Relaxed surfaces of Ta5W (C2/m)

Miller indices refer to the conventional cell with roughly a = 10.3 Å, b = 3.2 Å, c = 6.5 Å, beta = 108.4°. A slab's termination, or an adsorbate's site, needn't be the most stable one. Unless it was free, the lattice is the bulk crystal's, which may come from another functional.

A (20-1) slab with Ta9 beyond the crystal's formula (Ta14W), relaxed in PBEsol:
15
Lattice="3.2406 0 0 1.6203 6.927 0 0 0 24.1497" pbc="T T F"
Ta 1.62 0.009 7.517
Ta 3.241 2.31 7.529
Ta 1.62 4.611 7.516
Ta 1.62 2.31 9.814
Ta 3.241 4.625 9.756
Ta 1.62 6.922 9.756
Ta 1.62 0.041 12.075
W 3.241 2.309 12.075
Ta 1.62 4.577 12.075
Ta 1.62 2.308 14.335
Ta 3.241 4.622 14.394
Ta 1.62 6.92 14.394
Ta 1.62 0.006 16.633
Ta 3.241 2.307 16.621
Ta 1.62 4.608 16.633

A (20-1) slab with TaW2 beyond the crystal's formula (Ta11W4), relaxed in PBEsol:
15
Lattice="3.2406 0 0 1.6203 6.927 0 0 0 24.2488" pbc="T T F"
Ta 1.62 2.246 7.646
Ta 3.241 4.73 7.558
W 1.62 6.909 7.668
Ta 1.62 0.019 9.83
W 3.241 2.308 9.818
Ta 1.62 4.581 9.807
Ta 1.62 2.312 12.066
Ta 3.241 4.617 12.124
Ta 1.62 6.922 12.183
W 1.62 0 14.431
Ta 3.241 2.288 14.419
Ta 1.62 4.653 14.442
Ta 3.241 0.061 16.603
W 1.62 2.325 16.581
Ta 3.241 4.504 16.691
